Relaxed structures from a DFT study of O on N's site at the threading screw (c-type) dislocation in GaN (P63mc)

They can include metastable forms and reference structures, such as a clean host or a free molecule. Learned potentials proposed many of the starting structures, and made any amorphous part.

The defect in the dipole's cell (Ga336N335O, charge -1), relaxed in r2SCAN:
672
Lattice="17.5781 -19.2567 2.5678 20.6375 19.2567 -2.5087 0 0 10.3674" pbc="T T T"
N 15.381 13.305 -1.408
N 16.966 10.536 -1.344
N 23.313 10.566 -1.299
N 24.9 13.328 -1.288
N 20.14 10.552 -1.244
N 18.55 13.313 -1.198
N 21.726 13.325 -1.162
N 20.123 16.085 -0.956
N 23.299 16.093 -0.991
Ga 13.748 8.706 -0.922
Ga 26.522 8.722 -0.877
Ga 15.344 11.459 -0.811
Ga 15.341 5.953 -0.659
Ga 24.916 5.989 -0.664
Ga 16.939 8.705 -0.687
Ga 23.325 8.729 -0.66
Ga 24.926 11.474 -0.726
Ga 20.133 8.716 -0.597
Ga 18.535 11.46 -0.624
Ga 21.73 11.471 -0.596
Ga 16.933 14.212 -0.589
Ga 18.537 5.963 -0.508
Ga 21.73 5.975 -0.508
Ga 20.129 14.213 -0.467
Ga 23.324 14.22 -0.509
Ga 16.948 3.214 -0.325
Ga 20.139 3.222 -0.277
Ga 23.327 3.235 -0.348
Ga 18.518 16.957 -0.255
N 4.255 3.243 -0.248
Ga 21.709 16.964 -0.228
Ga 12.194 0.464 0.024
Ga 15.376 0.468 -0.005
Ga 18.556 0.47 0.008
Ga 21.726 0.48 0.017
Ga 24.882 0.51 -0.027
N 32.84 3.26 0.035
N 7.497 3.233 0.06
N 9.263 0.39 0.237
Ga 2.641 2.289 0.234
Ga 23.374 -2.265 0.377
Ga 5.833 2.288 0.355
Ga 34.467 2.258 0.401
N 28.252 -3.155 0.459
Ga 13.82 -2.284 0.486
N 9.053 5.954 0.502
N 31.237 5.972 0.512
Ga 26.56 -2.229 0.577
N 29.55 3.268 0.673
N 10.62 8.709 0.692
Ga 24.976 -5.008 0.777
N 8.948 -3.148 0.782
N 10.737 3.217 0.809
N 29.656 8.733 0.754
N 7.432 -5.927 0.927
Ga 12.242 -5.025 0.915
Ga 10.633 -2.244 0.943
Ga 9.051 2.387 0.874
Ga 31.288 2.708 0.931
Ga 7.396 5.036 0.873
Ga 32.914 5.09 0.895
N 28.039 5.99 0.946
N 12.219 5.948 0.971
N 13.791 8.699 1.034
Ga 26.568 -7.77 1.075
N 31.371 -3.148 1.113
Ga 8.987 7.786 1.148
N 26.478 8.74 1.079
N 15.393 11.441 1.141
Ga 10.65 -7.773 1.153
Ga 28.15 -4.971 1.171
N 24.899 11.499 1.228
N 5.818 -3.166 1.319
N 26.473 3.185 1.344
N 15.367 5.922 1.298
N 24.89 5.962 1.29
N 16.962 8.686 1.267
N 23.308 8.724 1.293
N 18.556 11.461 1.328
Ga 29.737 -7.775 1.434
Ga 9.064 -4.987 1.37
N 13.794 3.139 1.44
Ga 10.582 5.029 1.391
Ga 29.669 5.083 1.358
N 18.545 5.933 1.446
N 21.722 5.948 1.446
N 20.136 8.705 1.356
N 21.726 11.48 1.356
N 16.987 14.222 1.363
N 23.315 14.253 1.445
Ga 7.479 -7.774 1.508
N 34.523 -3.166 1.492
Ga 29.738 -2.16 1.513
Ga 12.162 7.792 1.533
N 20.146 14.236 1.486
N 28.269 0.372 1.631
N 16.963 3.166 1.632
N 23.321 3.182 1.613
Ga 28.102 7.816 1.564
Ga 13.755 10.542 1.637
Ga 31.322 -5.02 1.651
N 7.165 -0.374 1.665
N 20.142 3.178 1.679
Ga 26.52 10.568 1.726
N 18.57 16.996 1.696
N 21.729 17.002 1.725
Ga 5.879 -5.033 1.79
N 4.171 -0.391 1.807
N 32.874 -0.353 1.809
Ga 26.51 5.053 1.836
Ga 15.344 7.785 1.836
Ga 15.372 13.26 1.823
Ga 7.4 -2.254 1.893
N 1.033 -0.409 1.852
N 36.077 -0.407 1.908
N 24.962 0.412 1.933
Ga 28.089 2.285 1.864
Ga 13.748 5.031 1.868
Ga 24.923 7.811 1.859
Ga 16.95 10.527 1.885
Ga 23.332 10.559 1.93
Ga 24.932 13.317 1.94
N 29.572 -0.238 1.998
N 12.245 0.291 1.979
N 15.404 0.395 1.95
N 18.574 0.418 1.962
N 21.758 0.423 1.97
Ga 18.541 7.789 1.996
Ga 21.735 7.801 2.004
Ga 20.14 10.544 1.986
Ga 18.548 13.284 2.03
Ga 32.896 -2.284 2.118
Ga 12.227 2.221 2.057
Ga 16.945 5.042 2.097
Ga 23.329 5.053 2.089
Ga 21.738 13.3 2.066
Ga 4.254 -2.281 2.19
N 2.625 2.352 2.189
Ga 20.139 5.049 2.164
Ga 23.332 16.055 2.236
N 15.404 -16.028 2.32
N 18.619 -16.02 2.255
N 17.008 -2.338 2.28
N 20.199 -2.33 2.26
N 23.407 -2.33 2.334
Ga 8.806 0.345 2.31
Ga 15.375 2.289 2.319
Ga 24.931 2.304 2.288
N 5.808 2.38 2.304
Ga 20.141 16.04 2.272
N 13.832 -2.361 2.437
Ga 18.557 2.299 2.398
Ga 21.745 2.305 2.396
N 34.441 2.357 2.357
N 17.01 -13.288 2.514
N 20.218 -13.283 2.515
N 18.608 -5.073 2.487
N 21.806 -5.067 2.531
N 26.653 -2.368 2.548
N 18.611 -10.548 2.613
N 17.011 -7.812 2.636
N 20.211 -7.808 2.619
N 15.415 -5.081 2.589
Ga 2.609 0.462 2.59
Ga 5.722 0.475 2.586
Ga 31.343 0.574 2.607
N 13.817 -13.269 2.671
N 23.428 -13.286 2.693
N 15.412 -10.546 2.695
N 21.817 -10.545 2.686
N 25.007 -5.052 2.731
Ga 16.997 -0.454 2.701
Ga 20.173 -0.448 2.701
Ga 23.366 -0.436 2.724
Ga 26.572 -0.448 2.712
Ga 34.484 0.446 2.667
Ga 37.664 0.452 2.663
Ga 17.025 -16.975 2.806
N 13.812 -7.816 2.805
N 23.412 -7.802 2.753
Ga 13.84 -0.459 2.756
N 8.964 2.27 2.829
N 31.236 2.492 2.778
N 7.424 5.062 2.827
N 32.861 5.086 2.848
N 12.204 -10.536 2.928
N 25.017 -10.547 2.915
N 12.231 -5.091 2.867
N 10.679 -2.422 2.902
N 26.604 -7.793 3.031
Ga 18.612 -3.201 2.979
Ga 21.802 -3.19 3.011
Ga 4.207 3.214 2.978
Ga 15.432 -14.228 3.143
Ga 18.616 -14.22 3.067
Ga 21.799 -14.217 3.15
N 10.61 -7.771 3.11
N 28.212 -5.051 3.132
Ga 15.44 -3.211 3.07
Ga 10.716 -0.535 3.109
N 9.031 7.769 3.105
Ga 17.022 -11.47 3.248
Ga 20.206 -11.464 3.245
Ga 17.026 -5.96 3.208
Ga 20.207 -5.951 3.183
Ga 25.012 -3.16 3.182
Ga 18.615 -8.711 3.262
Ga 21.799 -8.704 3.324
Ga 23.393 -5.938 3.307
N 9.012 -4.992 3.331
Ga 7.379 3.182 3.272
Ga 32.912 3.215 3.33
N 29.622 5.053 3.314
Ga 13.84 -11.452 3.407
Ga 23.388 -11.462 3.403
Ga 15.434 -8.715 3.352
N 29.788 -7.794 3.392
Ga 13.852 -5.974 3.391
Ga 12.301 -3.241 3.369
N 10.626 4.973 3.352
Ga 24.978 -8.703 3.534
N 7.434 -7.754 3.465
N 29.948 -2.423 3.48
N 12.202 7.753 3.491
N 28.064 7.806 3.52
Ga 12.24 -8.703 3.584
Ga 26.565 -5.936 3.594
N 31.423 -5.082 3.601
N 13.793 10.523 3.594
Ga 10.651 -11.457 3.706
Ga 10.656 -5.935 3.735
N 5.849 -4.981 3.748
Ga 28.216 -3.211 3.694
Ga 8.98 5.93 3.726
Ga 31.283 5.946 3.739
N 26.488 10.568 3.681
N 27.94 2.257 3.795
N 13.791 4.986 3.825
N 26.451 5.05 3.787
N 15.375 7.762 3.792
N 24.892 7.809 3.811
N 16.977 10.521 3.838
N 15.411 13.265 3.775
Ga 9.063 -8.694 3.915
Ga 28.152 -8.704 3.861
N 7.434 -2.171 3.851
N 18.554 7.774 3.949
Ga 10.573 8.705 3.919
N 20.147 10.545 3.938
N 23.316 10.564 3.884
N 24.902 13.328 3.896
Ga 29.754 -5.957 4.017
Ga 9.082 -3.166 3.986
N 12.237 2.177 4.001
Ga 10.564 3.142 4.002
Ga 29.572 3.228 3.958
N 23.297 5.035 4.041
N 21.724 7.792 3.957
Ga 29.7 8.719 3.982
N 18.569 13.296 3.983
N 21.734 13.32 4.02
N 33.022 -2.259 4.056
N 4.264 -2.232 4.145
N 16.96 5.011 4.052
N 20.132 5.025 4.116
Ga 7.48 -5.932 4.154
Ga 29.731 -0.624 4.163
N 24.858 2.264 4.238
Ga 12.152 5.936 4.198
Ga 28.088 5.98 4.188
N 20.148 16.074 4.227
N 23.309 16.09 4.192
N 15.373 2.247 4.273
N 21.709 2.271 4.348
Ga 13.748 8.699 4.262
Ga 26.515 8.731 4.31
Ga 31.413 -3.293 4.357
N 18.544 2.264 4.351
Ga 15.356 11.435 4.375
Ga 5.902 -3.178 4.544
N 2.662 0.504 4.54
N 5.858 0.537 4.518
Ga 15.34 5.95 4.525
Ga 24.91 5.987 4.518
Ga 16.943 8.696 4.498
Ga 23.325 8.728 4.523
Ga 24.926 11.476 4.458
N 26.3 -0.586 4.618
N 31.363 0.421 4.56
N 34.54 0.495 4.606
N 37.701 0.496 4.613
Ga 26.488 3.241 4.594
Ga 20.135 8.711 4.587
Ga 18.543 11.449 4.559
Ga 21.733 11.467 4.587
Ga 16.954 14.186 4.592
Ga 34.542 -3.233 4.722
N 13.766 -0.511 4.711
N 16.958 -0.494 4.654
N 20.128 -0.49 4.651
N 23.268 -0.493 4.666
Ga 13.737 3.202 4.662
Ga 18.537 5.96 4.676
Ga 21.728 5.972 4.676
Ga 20.138 14.205 4.716
Ga 23.328 14.219 4.675
N 17.012 -16.914 4.762
Ga 23.315 3.23 4.846
N 18.585 -3.232 4.933
Ga 7.511 -0.403 4.904
N 4.256 3.242 4.934
Ga 16.944 3.213 4.859
Ga 20.133 3.222 4.908
Ga 18.549 16.947 4.925
N 18.609 -14.174 5.021
N 15.383 -3.236 5.026
N 21.787 -3.231 4.966
Ga 32.932 -0.503 5.032
Ga 4.269 -0.45 5.04
Ga 27.902 0.407 5.022
Ga 21.723 16.962 4.955
N 15.41 -14.179 5.097
N 21.805 -14.166 5.103
N 20.203 -5.969 5.137
N 25.001 -3.239 5.141
Ga 1.075 -0.462 5.078
Ga 36.112 -0.474 5.131
N 10.464 -0.406 5.089
N 17.007 -11.443 5.201
N 20.209 -11.439 5.197
N 18.606 -8.706 5.215
N 16.999 -5.97 5.162
Ga 12.193 0.464 5.207
Ga 15.373 0.468 5.178
Ga 18.55 0.468 5.189
Ga 21.712 0.475 5.195
Ga 24.859 0.475 5.184
N 7.498 3.233 5.243
N 15.404 -8.705 5.306
N 21.811 -8.707 5.278
N 13.792 -5.966 5.347
N 23.409 -5.972 5.262
N 12.163 -3.209 5.332
N 32.807 3.187 5.265
N 13.808 -11.439 5.361
N 23.412 -11.448 5.357
N 9.265 0.39 5.42
Ga 2.642 2.288 5.417
Ga 15.423 -16.062 5.544
Ga 18.608 -16.05 5.483
N 12.199 -8.703 5.54
N 25.015 -8.717 5.491
Ga 16.999 -2.285 5.509
Ga 20.184 -2.282 5.487
Ga 5.833 2.288 5.538
N 26.621 -5.958 5.553
Ga 23.373 -2.269 5.556
Ga 34.472 2.247 5.588
Ga 17.018 -13.303 5.743
Ga 20.198 -13.295 5.744
N 10.609 -11.462 5.662
N 10.591 -5.936 5.695
Ga 18.606 -5.036 5.716
N 28.277 -3.172 5.654
Ga 13.82 -2.284 5.669
N 9.052 5.952 5.685
N 31.231 5.954 5.693
Ga 18.609 -10.544 5.843
N 28.198 -8.727 5.819
Ga 20.203 -7.788 5.849
Ga 15.422 -5.04 5.82
Ga 21.792 -5.031 5.759
Ga 26.565 -2.256 5.787
Ga 13.845 -13.293 5.913
Ga 23.38 -13.299 5.919
Ga 15.428 -10.545 5.928
Ga 21.794 -10.542 5.915
N 9.021 -8.698 5.871
Ga 17.018 -7.791 5.868
Ga 31.202 2.152 5.875
N 29.57 3.183 5.894
N 10.618 8.704 5.875
N 29.661 8.731 5.938
Ga 13.832 -7.792 6.036
Ga 23.388 -7.786 5.982
N 29.803 -5.961 5.975
Ga 24.974 -5.023 5.958
N 8.95 -3.147 5.965
N 10.737 3.217 5.992
Ga 24.98 -10.549 6.142
N 7.433 -5.926 6.11
Ga 12.242 -5.024 6.099
Ga 10.634 -2.243 6.127
Ga 9.051 2.388 6.058
Ga 7.396 5.035 6.057
Ga 32.867 4.999 6.069
N 28.067 5.973 6.141
Ga 12.238 -10.545 6.157
N 12.218 5.947 6.154
N 13.789 8.698 6.218
Ga 10.65 -7.771 6.338
Ga 26.569 -7.777 6.256
N 31.494 -3.255 6.285
Ga 8.985 7.783 6.331
N 26.486 8.736 6.266
N 15.392 11.434 6.328
Ga 28.158 -4.994 6.354
N 24.901 11.499 6.413
N 5.822 -3.166 6.503
N 26.417 3.274 6.54
Ga 29.701 4.996 6.531
N 15.365 5.922 6.482
N 24.871 5.994 6.471
N 16.961 8.685 6.452
N 20.134 8.707 6.54
N 23.302 8.736 6.476
N 18.556 11.457 6.513
N 21.724 11.484 6.54
N 16.987 14.204 6.546
Ga 29.74 -7.788 6.62
Ga 9.065 -4.986 6.554
N 13.791 3.139 6.623
Ga 10.581 5.028 6.574
N 18.542 5.935 6.63
N 21.715 5.954 6.63
N 23.314 14.253 6.63
Ga 7.478 -7.772 6.692
N 34.581 -3.205 6.676
Ga 29.875 -2.269 6.668
Ga 12.161 7.791 6.717
Ga 28.116 7.804 6.747
N 20.143 14.236 6.671
N 7.169 -0.373 6.849
N 27.602 0.541 6.822
N 16.956 3.168 6.815
N 23.292 3.196 6.799
Ga 13.751 10.542 6.821
Ga 31.359 -5.074 6.851
N 20.129 3.184 6.863
Ga 26.523 10.566 6.91
N 18.553 16.991 6.881
N 21.722 17.003 6.91
Ga 5.88 -5.033 6.973
N 1.066 -0.412 7.033
N 4.183 -0.392 6.99
N 30.141 -0.439 7.026
N 33.14 -0.426 6.978
Ga 26.495 5.099 7.018
Ga 15.342 7.785 7.02
Ga 24.917 7.828 7.043
Ga 15.365 13.256 7.007
Ga 7.403 -2.254 7.076
N 36.167 -0.421 7.088
N 15.394 0.396 7.134
N 18.548 0.419 7.144
N 21.687 0.427 7.149
N 24.777 0.409 7.131
Ga 27.992 2.282 7.074
Ga 13.746 5.03 7.052
Ga 16.949 10.526 7.07
Ga 23.33 10.566 7.115
Ga 24.931 13.318 7.124
N 12.241 0.291 7.163
Ga 12.224 2.221 7.24
Ga 18.54 7.79 7.18
Ga 21.733 7.806 7.188
Ga 20.14 10.544 7.17
Ga 18.548 13.279 7.215
Ga 32.964 -2.323 7.287
Ga 16.942 5.043 7.281
Ga 20.136 5.052 7.347
Ga 23.324 5.062 7.271
Ga 21.735 13.303 7.251
N 18.621 -16.021 7.438
Ga 4.26 -2.281 7.373
N 20.18 -2.333 7.444
Ga 24.91 2.303 7.443
N 2.634 2.354 7.374
Ga 23.328 16.057 7.42
N 15.407 -16.03 7.501
N 16.999 -2.34 7.464
N 23.363 -2.339 7.516
Ga 8.809 0.346 7.493
Ga 15.371 2.289 7.503
N 34.489 2.342 7.549
N 5.813 2.381 7.488
Ga 20.132 16.04 7.455
N 13.828 -2.362 7.621
Ga 18.548 2.3 7.581
Ga 21.729 2.306 7.576
N 17.005 -13.291 7.697
N 20.216 -13.285 7.698
N 18.601 -5.077 7.67
N 21.793 -5.077 7.714
N 18.607 -10.552 7.796
N 17.006 -7.817 7.821
N 20.205 -7.814 7.802
N 15.411 -5.084 7.773
N 26.578 -2.349 7.756
Ga 31.606 0.391 7.766
Ga 2.627 0.463 7.774
Ga 5.729 0.476 7.77
Ga 37.712 0.454 7.848
N 13.792 -13.299 7.866
N 23.427 -13.289 7.876
N 15.402 -10.557 7.882
N 21.813 -10.549 7.869
N 23.405 -7.81 7.937
N 24.987 -5.069 7.913
Ga 13.835 -0.46 7.94
Ga 16.982 -0.455 7.886
Ga 20.134 -0.45 7.887
Ga 23.266 -0.446 7.912
Ga 26.418 -0.406 7.896
Ga 34.608 0.437 7.857
N 31.299 2.299 7.894
Ga 17.027 -16.976 7.988
N 13.81 -7.82 7.989
N 8.966 2.271 8.014
N 7.425 5.063 8.011
N 32.86 5.065 8.023
N 25.013 -10.555 8.098
N 12.2 -10.544 8.113
N 12.229 -5.093 8.051
N 10.677 -2.422 8.087
Ga 18.613 -14.221 8.25
N 26.592 -7.812 8.212
Ga 18.599 -3.207 8.163
Ga 21.775 -3.202 8.194
Ga 4.212 3.216 8.162
Ga 15.423 -14.233 8.325
Ga 21.797 -14.219 8.333
N 10.611 -7.773 8.294
N 28.169 -5.095 8.308
Ga 15.434 -3.213 8.254
Ga 10.715 -0.536 8.295
N 9.032 7.77 8.29
Ga 17.017 -11.474 8.431
Ga 20.203 -11.466 8.428
Ga 18.61 -8.715 8.446
Ga 17.021 -5.965 8.393
Ga 20.198 -5.958 8.367
Ga 24.96 -3.177 8.353
Ga 32.885 3.174 8.415
Ga 15.428 -8.723 8.536
Ga 21.793 -8.709 8.508
Ga 23.377 -5.949 8.491
N 9.012 -4.992 8.515
Ga 7.382 3.184 8.456
N 10.627 4.974 8.536
N 29.658 5 8.491
Ga 13.827 -11.476 8.589
Ga 23.384 -11.467 8.587
N 7.437 -7.754 8.649
N 29.782 -7.8 8.576
Ga 13.849 -5.978 8.575
Ga 12.299 -3.242 8.554
N 29.839 -2.599 8.593
Ga 24.969 -8.714 8.718
N 12.203 7.756 8.675
N 28.074 7.789 8.703
Ga 12.238 -8.711 8.768
Ga 26.536 -5.963 8.779
N 31.416 -5.099 8.801
Ga 28.117 -3.254 8.85
N 13.789 10.533 8.777
Ga 10.649 -11.479 8.887
Ga 10.655 -5.936 8.919
N 5.849 -4.98 8.931
Ga 29.645 -0.707 8.865
Ga 8.981 5.932 8.91
Ga 31.292 5.931 8.911
N 26.491 10.563 8.865
Ga 28.147 -8.709 9.045
N 7.432 -2.171 9.036
N 27.989 2.289 9.032
N 13.792 4.988 9.009
N 26.457 5.06 8.975
N 15.374 7.766 8.976
N 24.892 7.812 8.997
Ga 9.065 -8.698 9.099
Ga 29.693 3.136 9.056
N 18.55 7.78 9.133
N 21.723 7.796 9.141
Ga 10.573 8.709 9.103
Ga 29.735 -5.957 9.196
Ga 9.081 -3.167 9.17
N 32.994 -2.316 9.24
N 12.239 2.178 9.185
Ga 10.566 3.143 9.187
N 16.961 5.013 9.236
N 23.301 5.042 9.226
Ga 29.703 8.713 9.164
Ga 7.48 -5.932 9.338
N 4.261 -2.232 9.329
N 20.134 5.028 9.301
N 24.876 2.283 9.404
Ga 12.153 5.938 9.382
Ga 28.114 5.951 9.353
Ga 31.343 -3.289 9.534
N 15.376 2.247 9.457
N 18.549 2.264 9.535
N 21.72 2.273 9.532
Ga 5.9 -3.177 9.728
O 31.368 0.119 9.651
N 2.656 0.504 9.727
N 5.855 0.537 9.703
N 16.963 -0.493 9.84
N 20.139 -0.486 9.841
N 34.506 0.484 9.813
N 37.688 0.494 9.803
Ga 13.739 3.203 9.846
Ga 26.505 3.255 9.756
N 17.031 -16.913 9.947
Ga 34.529 -3.255 9.9
N 13.768 -0.51 9.896
N 23.295 -0.485 9.866
N 26.413 -0.472 9.872
Ga 28.075 0.483 10.013
N 18.587 -3.231 10.118
Ga 7.51 -0.404 10.089
N 18.614 -14.171 10.204
N 15.384 -3.235 10.21
N 21.789 -3.228 10.152
Ga 32.949 -0.578 10.229
Ga 4.266 -0.45 10.226
N 15.419 -14.177 10.28
N 21.807 -14.164 10.287
N 16.999 -5.97 10.346
N 20.204 -5.967 10.321
N 25.002 -3.221 10.316
Ga 1.069 -0.463 10.266
Ga 36.102 -0.481 10.322
N 10.463 -0.406 10.275
N 17.009 -11.441 10.385
N 20.211 -11.436 10.381
N 18.607 -8.704 10.399
N 23.412 -5.965 10.448
N 13.807 -11.445 10.543
N 23.412 -11.446 10.541
N 15.403 -8.707 10.489
N 21.812 -8.704 10.462
N 13.792 -5.966 10.531
N 12.163 -3.209 10.517
Ga 15.443 -16.055 10.728
Ga 18.619 -16.046 10.666
N 12.199 -8.706 10.724
N 25.015 -8.715 10.676
N 26.616 -5.951 10.741
Ga 17 -2.285 10.693
Ga 20.186 -2.281 10.672
N 10.611 -11.472 10.846
Ga 17.022 -13.299 10.926
Ga 20.202 -13.292 10.928
N 10.59 -5.938 10.879
Ga 18.606 -5.036 10.901
Ga 21.793 -5.029 10.945
Ga 18.611 -10.543 11.027
N 28.197 -8.722 11.003
Ga 20.203 -7.786 11.033
Ga 15.422 -5.04 11.003
Ga 13.841 -13.305 11.077
Ga 23.382 -13.297 11.103
Ga 15.426 -10.547 11.109
Ga 21.796 -10.539 11.099
N 9.022 -8.703 11.055
Ga 17.018 -7.792 11.051
Ga 13.831 -7.794 11.219
Ga 23.39 -7.781 11.166
N 29.787 -5.946 11.155
Ga 12.239 -10.55 11.338
Ga 24.981 -10.546 11.327
